Relaxed structures: amorphous Si21In5Te52Se22

A learned potential made each cell by melting and quenching, and DFT then relaxed it at 0 K.

A cell of the glass, with its volume free (In4Se22Si21Te52), relaxed in r2SCAN+rVV10:
99
Lattice="15.2094 0 0 0 15.2094 0 0 0 15.2094" pbc="T T T"
Te 3.925 13.57 0.034
In 0.687 0.525 0.378
Se 8.979 7.165 0.677
Si 13.841 6.619 0.889
Te 11.873 5.028 0.995
Si 13.871 3.499 1.248
Se 6.605 10.067 1.186
Se 14.545 13.662 1.154
Te 7.903 13.698 1.55
Te 0.47 5.146 1.796
Se 10.286 10.436 1.789
Si 8.495 9.011 1.918
Te 9.897 0.309 1.994
Te 2.483 1.941 1.962
Se 13.7 8.597 2.019
Te 5.888 5.487 2.325
Te 13.407 1.55 2.83
Se 3.662 8.348 3.011
Te 1.997 11.654 2.975
Si 9.321 12.048 3.054
Te 5.887 2.975 3.405
Te 11.177 13.483 3.836
Te 6.257 14.41 3.894
Si 4.401 6.468 4.114
Te 8.191 8.471 4.346
Te 9.62 4.312 4.448
In 1.87 1.111 4.559
Si 2.752 9.791 4.573
Te 7.496 11.16 4.624
Te 2.536 4.99 4.979
Te 1.511 13.407 5.091
Te 14.629 2.394 5.158
Si 7.697 2.887 5.205
Se 0.64 9.205 5.283
Te 8.151 0.365 5.41
Se 5.545 6.717 6.089
Se 4.283 10.265 6.136
Te 4.121 1.223 6.229
Te 13.691 14.566 6.374
Se 14.897 5.882 6.533
Te 13.368 11.715 6.526
Te 11.197 7.427 6.673
Si 10.32 5.066 6.752
Te 10.68 11.551 6.758
In 3.619 12.655 6.887
Si 3.655 5.818 7.065
Si 0.658 7.861 7.14
Te 11.317 0.199 7.392
Se 7.283 3.042 7.465
Se 12.153 3.925 7.572
Si 12.99 6.036 7.777
Se 5.898 13.456 7.914
Se 2.657 7.586 8.172
Si 8.547 4.772 8.279
Te 0.987 1.896 8.418
Si 3.457 2.306 8.377
Te 14.308 9.096 8.745
Se 4.175 4.451 8.813
Te 7.44 6.958 8.939
Te 2.245 13.295 9.263
Te 10.597 10.519 9.463
Si 4.607 14.08 9.653
Te 12.058 1.119 9.888
Se 6.537 10.11 10.009
Te 13.537 6.792 10.116
Se 8.803 14.303 10.151
Te 4.77 1.324 10.295
Te 9.393 4.044 10.553
Te 12.313 12.313 10.604
Te 2.584 10.336 10.79
In 8.286 11.844 10.857
Si 10.888 14.409 10.993
Te 0.45 2.36 11.081
Si 8.418 6.282 11.172
Te 1.113 5.051 11.367
Si 4.96 10.958 11.371
Te 3.179 7.659 11.526
Se 5.336 13.225 11.673
Te 10.086 7.909 12.169
Te 0.072 13.359 12.38
Se 6.876 6.22 12.88
Te 3.291 4.437 13.094
Te 7.142 0.621 13.348
Te 2.242 14.845 13.281
Se 5.001 10.167 13.513
Te 11.276 14.584 13.514
Te 8.83 11.741 13.604
Si 8.182 7.858 13.813
Se 14.171 7.39 13.959
Te 11.296 2.066 14.079
Te 14.362 2.478 14.188
Te 3.23 6.921 14.241
Si 7.172 9.966 14.171
Se 12.976 10.994 14.348
Si 14.861 12.275 14.622
Te 1.373 10.395 14.954
Te 8.518 2.179 15.118
Si 14.303 9.32 15.143
Te 4.949 0.868 15.157

A cell of the glass, with its volume free (In6Se22Si21Te52), relaxed in r2SCAN+rVV10:
101
Lattice="15.157 0 0 0 15.157 0 0 0 15.157" pbc="T T T"
Se 11.892 0.601 0.427
Te 12.982 8.391 0.368
Te 2.782 3.675 0.566
In 0.346 2.391 0.707
Si 9.627 0.731 0.828
Te 0.564 10.899 0.806
Te 8.134 4.418 0.9
Te 9.288 8.471 1.245
Te 4.325 13.396 1.323
Se 4.236 9.184 1.352
Se 8.868 13.882 1.627
Te 12.582 12.191 1.842
In 1.574 13.325 1.841
Si 9.339 2.632 2.224
Si 11.486 8.528 2.425
Si 4.569 11.187 2.421
Si 12.345 1.381 2.548
Te 3.6 2.049 2.668
Se 11.383 3.424 2.848
Si 10.686 13.415 2.944
Se 14.525 1.574 3.012
Te 4.813 5.944 3.169
Te 6.925 11.267 3.302
Te 7.577 8.598 3.427
Te 0.621 7.783 3.561
Si 11.772 10.557 3.6
Se 11.996 6.705 3.699
Te 7.467 2.686 3.912
Se 11.326 0.077 4.164
Si 3.548 4.049 4.257
In 3.346 7.981 4.384
Se 10.001 11.793 4.416
Te 0.393 13.577 4.498
Se 1.288 4.199 4.638
Te 0.722 10.727 4.757
Te 3.554 10.879 4.751
Se 4.031 0.046 5.336
Si 0.916 6.292 5.563
Te 7.615 0.618 5.819
Se 8.939 5.786 5.831
Si 12.305 7.555 5.786
Te 12.91 10.039 5.822
Te 4.826 3.839 6.439
Si 5.184 1.381 6.718
In 1.846 14.769 6.731
Te 13.891 5.873 6.834
Se 2.631 7.081 6.816
Se 10.839 2.619 6.873
Te 6.51 8.191 6.912
Te 0.034 1.836 6.981
Si 10.284 7.248 7.004
Te 6.558 12.348 7.535
Si 9.635 4.442 7.551
Te 8.987 9.348 7.568
Te 10.371 13.556 7.58
Si 8.993 1.649 7.773
Te 4.92 10.161 8.046
Te 0.041 9.331 8.421
Te 12.988 13.367 8.561
Se 7.918 3.438 8.68
Se 10.869 5.897 8.787
Se 5.146 1.228 8.931
Te 2.171 13.218 9.001
Te 13.688 0.763 9.085
Te 1.569 3.477 9.063
In 4.919 13.792 9.307
Se 9.221 15.121 9.274
Se 11.675 10.452 9.734
Te 14.285 4.226 10.07
Te 4.84 6.258 10.13
Te 2.036 9.543 10.393
Si 13.714 9.646 10.41
Te 6.929 9.25 11.104
Te 2.665 5.057 11.367
Te 13.365 7.496 11.659
Se 9.113 12.497 11.664
Te 8.74 6.45 11.834
Si 11.094 11.341 11.793
Te 14.997 11.311 11.847
In 1.011 7.417 11.965
Te 5.687 13.693 12.002
Si 6.317 5.811 12.158
Te 13.815 2.677 12.326
Te 9.999 3.956 12.305
Te 1.464 14.456 12.404
Te 3.908 0.501 12.684
Te 6.004 3.371 12.671
Si 8.444 10.553 12.663
Te 12.763 12.818 12.834
Se 10.44 9.581 13.111
Te 3.527 10.666 13.077
Si 5.692 9.341 13.317
Si 8.206 3.147 13.848
Se 8.399 0.869 14.072
Te 5.45 6.995 14.224
Te 14.136 4.537 14.357
Se 7.094 10.751 14.49
Te 1.453 7.306 14.744
Te 11.686 6.031 14.888
Te 0.223 14.84 14.911
Si 2.441 9.558 15.079

A cell of the glass, with its volume free (In4Se22Si21Te52), relaxed in r2SCAN+rVV10:
99
Lattice="15.1595 0 0 0 15.1595 0 0 0 15.1595" pbc="T T T"
Te 9.477 8.484 0.478
Te 11.142 11.834 0.48
Si 1.408 14.58 0.749
In 9.481 5.726 0.898
Se 3.654 14.841 1.127
Te 11.294 3.619 1.243
Te 1.273 6.66 1.277
Te 3.653 5.367 1.393
In 6.882 9.064 1.358
Te 5.994 11.734 1.36
Se 15.118 0.903 1.682
Te 0.615 12.448 1.837
Te 8.573 14.822 2.155
Te 6.906 3.685 2.528
In 9.566 2.195 2.816
Te 2.372 8.63 2.952
Te 2.36 3.503 3.135
Si 14.806 14.367 3.175
Te 12.611 6.648 3.547
Te 4.39 11.612 3.594
Te 8.292 5.783 3.841
Te 6.372 7.818 3.927
Te 11.722 10.345 3.949
Te 12.429 14.417 3.977
Te 4.116 1.61 4.179
Te 0.23 9.719 4.247
Se 13.879 3.072 4.381
Te 9.171 11.451 4.457
Se 0.814 14.627 5.132
Si 13.681 5.173 5.265
Si 11.792 8.248 5.305
Te 6.884 14.92 5.29
Te 10.032 1.988 5.61
Te 4.135 5.258 5.551
Te 6.205 12.258 5.606
Se 0.643 5.908 5.767
In 8.205 9.247 5.785
Si 13.888 14.419 6.043
Si 12.395 2.694 6.095
Se 9.911 7.334 6.205
Si 0.301 8.132 6.218
Si 4.101 2.908 6.381
Se 12.443 4.732 7.144
Se 13.993 12.424 7.139
Te 7.749 4.212 7.321
Te 2.506 11.281 7.261
Te 13.233 8.344 7.439
Se 2.249 2.108 7.521
Te 2.423 8.552 7.582
Te 13.407 1.047 7.748
Te 5.718 6.076 7.732
Se 10.636 14.247 7.717
Si 5.892 2.628 7.891
Te 6.448 0.19 8.019
Te 6.985 9.745 8.303
Te 10.815 10.518 8.393
Si 12.131 12.685 8.418
Te 8.811 12.481 8.527
Si 2.723 3.104 9.519
Te 1.838 5.467 9.505
Te 8.055 7.473 9.557
Si 1.678 11.418 9.629
Se 14.935 10.244 10.135
Se 4.992 12.542 10.236
Te 5.125 2.912 10.267
Se 1.063 13.532 10.251
Te 8.989 1.298 10.577
Se 12.484 13.298 10.604
Te 12.781 3.153 10.713
Te 4.474 8.656 10.882
Si 3.5 10.966 11.006
Se 1.407 2.006 11.056
Si 14.463 12.299 11.052
Te 8.612 13.81 11.19
Se 14.309 6.879 11.673
Te 2.817 5.662 12.08
Se 11.809 9.728 12.106
Te 8.332 7.985 12.279
Si 13.447 4.873 12.432
Te 10.838 2.151 12.492
Si 5.109 12.761 12.515
Si 1.835 3.436 12.796
Si 6.061 9.027 12.844
Se 5.312 15.009 12.922
Si 12.732 7.851 13.028
Se 3.23 11.667 13.186
Te 11.24 5.83 13.267
Te 7.117 11.382 13.267
Te 14.57 12.216 13.566
Se 1.369 14.922 13.644
Si 12.667 10.63 14.045
Si 3.481 0.455 14.146
Se 3.609 2.73 14.101
Te 14.9 3.762 14.231
Te 11.551 14.292 14.362
Te 8.914 15.05 14.558
Te 4.827 8.117 14.798
Se 13.454 8.709 15.033
Te 7.119 4.501 15.062

A cell of the glass, with its volume free (In6Se22Si21Te52), relaxed in r2SCAN+rVV10:
101
Lattice="15.3145 0 0 0 15.3145 0 0 0 15.3145" pbc="T T T"
Si 11.308 4.269 0.01
Te 6.446 7.363 0.05
Te 10.73 14.219 0.05
Te 0.92 2.031 0.385
Te 12.707 2.258 0.658
Te 3.592 2.479 0.754
Te 2.512 7.179 1.27
Te 12.329 9.272 1.315
Te 7.766 1.669 1.371
Se 11.359 5.409 1.994
Si 6.938 13.114 2.098
Te 5.86 4.781 2.405
Te 15.295 10.344 2.462
Si 12.82 3.774 2.71
Se 5.732 11.265 2.667
Te 5.967 0.012 2.916
Te 2.286 13.977 2.862
Se 8.983 12.622 2.994
Te 3.188 5.183 3.122
In 0.461 2.114 3.191
Se 14.855 4.588 3.252
Te 9.091 8.813 3.322
Si 7.725 10.868 3.762
Te 13.688 0.374 3.93
Te 0.103 12.692 3.956
Te 7.794 4.888 4.363
Te 0.256 8.514 4.539
Te 2.909 2.151 4.66
Te 12.021 2.44 4.716
Te 5.445 7.982 4.853
Te 12.041 6.784 5.008
Si 7.886 7.354 5.001
In 3.553 13.895 5.35
Se 12.338 10.882 5.404
Si 13.37 8.837 5.717
Te 3.359 10.95 5.759
Te 6.141 14.679 5.934
Se 7.532 11.127 6.011
Si 5.631 9.945 6.379
Te 1.44 3.074 6.84
Se 9.843 4.15 6.902
Si 10.592 6.315 6.988
Se 5.111 5.072 7.212
Se 8.7 7.613 7.18
Te 1.805 14.305 7.643
Te 14.542 5.172 7.721
Si 12.241 10.945 7.722
Te 2.081 7.917 7.946
Si 3.499 3.818 8.134
Te 13.725 8.969 8.211
Te 12.674 1.747 8.448
In 3.345 11.922 8.44
Te 5.923 13.215 8.493
Se 5.822 9.49 8.586
Te 9.923 10.737 8.69
Te 4.854 1.847 8.779
Si 11.093 3.678 8.772
In 4.638 7.117 8.767
Te 13.094 12.965 8.972
Te 12.104 6.035 9.163
Si 1.03 6.127 9.331
Se 9.532 14.624 9.373
Si 3.058 0.255 9.498
Si 10.751 12.743 9.914
Si 11.023 0.886 10.146
Se 2.507 4.538 10.058
Te 1.816 10.413 10.208
Te 9.644 2.935 10.668
Te 4.499 14.037 10.931
Te 1.222 1.122 10.988
Se 0.293 7.19 11.201
Te 5.401 7.045 11.469
Se 9.345 6.78 11.748
Te 0.657 12.469 11.752
Se 12.26 0.136 11.916
Te 12.464 9.242 11.917
Te 13.401 3.986 11.952
Te 5.804 4.385 12.056
Se 10.466 12.239 12.124
Te 8.244 0.239 12.62
Si 15.268 5.506 12.754
Te 4.743 10.537 12.843
Si 10.479 14.374 12.893
Si 11.131 7.427 13.004
Te 2.389 14.794 12.987
Se 1.823 4.355 13.257
In 7.907 5.601 13.636
Te 4.509 1.398 13.721
Si 12.376 5.561 13.682
Se 1.015 9.202 14.022
Te 7.066 9.773 14.039
Si 1.143 11.431 14.044
Te 3.645 5.996 14.34
In 13.761 9.841 14.329
Se 9.261 3.524 14.63
Se 14.314 6.352 14.659
Te 3.467 12.189 14.764
Si 8.376 15.097 15.088
Te 10.134 8.215 15.183
Se 14.73 12.306 15.196
Se 6.895 13.359 15.162

A cell of the glass, with its volume free (In4Se22Si21Te52), relaxed in r2SCAN+rVV10:
99
Lattice="15.099 0 0 0 15.099 0 0 0 15.099" pbc="T T T"
Te 5.544 2.595 0.038
Te 9.604 0.496 0.063
Te 4.556 8.774 0.455
Se 1.218 5.288 0.852
In 2.099 7.725 1.245
Si 14.13 5.713 1.282
Te 0.11 13.451 1.625
Te 1.515 0.767 1.726
Te 12.599 11.087 1.942
Si 14.361 9.282 2.008
Te 5.241 14.129 1.969
In 7.958 14.606 2.118
Si 8.223 10.67 2.155
Te 2.248 11.789 2.168
Te 8.792 3.666 2.31
Te 13.104 3.62 2.362
Te 6.789 5.625 2.425
Se 9.495 8.743 2.401
Te 11.997 14.838 2.397
Se 13.475 7.31 2.815
Se 9.423 12.461 2.781
Si 0.901 10.072 3.478
Se 6.376 10.343 3.508
Se 2.388 8.415 3.798
Te 13.411 12.809 4.043
Te 8.314 1.607 4.123
Te 10.611 5.06 4.124
Te 3.399 2.556 4.295
Se 0.895 5.208 4.501
Si 14.345 3.616 4.603
Si 9.41 8.689 4.676
Te 12.148 0.939 4.862
Te 14.917 1.202 5.14
Se 15.093 10.97 5.347
Si 7.713 10.16 5.372
Te 11.773 9.121 5.457
Te 8.662 6.432 5.576
Te 4.185 11.975 5.559
Si 2.536 4.333 5.85
Te 5.207 1.277 5.914
Te 3.996 6.33 6.309
Te 11.406 11.727 6.445
Te 12.777 4.307 6.485
Te 8.65 12.273 6.494
Te 2.202 13.385 6.812
Se 6.469 9.077 6.945
Te 0.118 7.527 7.452
Si 5.111 10.827 7.625
Si 14.779 5.068 7.884
Te 3.682 0.308 7.976
Te 1.548 3.362 7.951
Te 8.888 3.717 8.049
Te 11.489 14.599 8.305
Te 11.144 7.554 8.376
Te 5.251 5.426 8.633
Te 7.609 1.337 8.743
Se 3.453 9.737 8.732
Te 6.592 12.228 9.188
Si 13.491 7.3 9.281
Se 14.268 11.771 9.276
Te 14.943 0.526 9.929
Si 13.254 13.752 9.907
Se 13.859 5.15 9.996
Te 2.977 6.23 10.152
Te 10.575 10.76 10.264
In 9.786 0.394 10.355
Si 9.199 4.469 10.467
Te 10.075 6.798 10.842
Si 13.041 10.553 10.819
Si 4.068 10.327 10.873
Te 4.43 12.807 10.871
Se 13.919 8.494 11.178
In 6.419 2.136 11.251
Te 6.888 4.881 11.44
Se 4.05 1.28 11.581
Te 10.603 2.734 11.716
Se 5.809 9.095 11.727
Se 8.46 13.756 11.831
Si 10.289 12.486 12.134
Si 12.404 13.495 12.109
Se 2.405 9.788 12.331
Si 14.96 0.521 12.432
Te 3.518 5.985 12.791
Si 4.1 8.432 13.119
Te 13.606 11.509 13.101
Se 12.824 0.288 13.301
Se 0.704 2.45 13.264
Se 1.29 14.031 13.283
Te 8.005 2.303 13.705
Si 4.265 0.885 13.819
Te 13.059 5.8 14.094
Te 9.209 7.505 14.346
Te 10.38 11.069 14.257
Si 1.992 0.848 14.359
Te 5.096 13.639 14.351
Se 10.644 5.276 14.65
Te 7.095 5.855 14.784
Te 7.636 10.639 14.767
Se 0.188 9.037 15.085

A cell of the glass, with its volume free (In6Se22Si21Te52), relaxed in r2SCAN+rVV10:
101
Lattice="15.2373 0 0 0 15.2373 0 0 0 15.2373" pbc="T T T"
Si 6.337 0.156 0.102
Se 14.323 4.465 0.707
Se 11.046 14.449 0.941
Se 6.915 1.982 1.308
Te 9.109 9.935 1.546
Se 6.772 13.714 1.563
Se 0.82 7.278 1.747
Te 5.526 10.207 1.881
Si 12.048 7.207 1.962
Se 14.1 12.525 2.094
Si 0.113 14.451 2.066
Te 5.185 5.387 2.212
Si 14.149 6.131 2.295
Te 10.857 3.475 2.457
Te 11.754 9.642 2.521
Se 1.571 10.578 2.491
Si 12.407 13.972 2.718
Si 7.133 0.308 2.916
Se 2.196 14.111 2.94
Te 10.136 6.048 3.092
In 5.014 7.907 3.322
Te 13.821 0.748 3.378
Si 1.182 8.601 3.594
Se 9.236 0.589 3.728
Si 1.915 12.16 4.12
Se 14.493 4.853 4.203
Te 3.863 4.116 4.283
Te 7.701 11.485 4.332
Se 11.671 12.7 4.44
Se 5.643 0.215 4.56
Se 7.814 3.922 4.936
Se 14.509 8.545 4.91
In 9.342 13.608 5.061
Te 7.358 7.797 5.155
Te 2.97 8.035 5.192
Te 4.131 12.02 5.314
Se 0.185 12.074 5.64
Te 11.937 3.686 5.863
Si 5.791 4.33 5.886
Si 14.562 6.441 5.876
In 7.276 1.613 6.044
Si 8.005 10.025 6.334
Se 0.69 2.328 6.401
Te 10.473 9.873 6.809
Te 12.71 15.17 6.938
Si 13.71 2.267 7.051
Te 5.82 6.59 7.115
Se 12.705 6.579 7.195
Te 3.304 13.824 7.225
Se 1.148 6.007 7.266
Se 5.487 2.863 7.584
Si 1.452 12.15 7.559
Te 8.518 14.711 7.6
Te 10.37 3.151 8.115
Si 0.802 3.899 8.116
Te 13.663 8.881 8.162
Si 10.715 0.643 8.293
Te 2.39 9.906 8.251
Te 6.493 10.426 8.32
Te 9.026 6.96 9.12
Si 10.067 9.266 9.238
Te 14.855 12.835 9.177
Te 13.975 3.205 9.347
Te 2.882 4.231 9.708
Te 8.531 11.091 10.121
Te 12.251 9.235 10.493
Te 10.521 14.891 10.611
Te 5.395 7.421 10.702
Te 3.126 11.014 10.746
Te 4.648 1.931 10.835
Si 1.02 12.459 11.219
Te 8.958 3.387 11.257
Te 0.568 7.112 11.495
Te 5.981 14.456 11.469
Te 2.031 14.807 11.506
Te 9.516 6.024 11.717
Te 12.925 0.409 11.785
Si 1.64 4.894 11.926
In 3.055 8.297 11.89
Te 12.885 4.746 12.171
Te 6.467 3.137 12.546
Te 15.145 3.207 12.653
Te 10.452 11.612 12.82
Te 15.19 10.865 12.914
In 5.405 5.881 12.96
Si 3.957 14.229 13.062
Te 7.889 14.897 13.381
Te 6.347 10.935 13.493
Te 3.11 4.595 13.921
Te 9.108 9.336 13.981
Te 3.631 11.937 13.954
Te 12.873 11.644 14.253
In 12.954 14.619 14.39
Se 3.247 8.535 14.51
Se 4.191 0.585 14.677
Si 12.503 4.987 14.65
Se 11.976 7.19 14.901
Si 5.4 9.046 14.919
Te 0.397 15.22 14.95
Te 10.565 3.414 14.972
Te 6.975 7.044 15.015
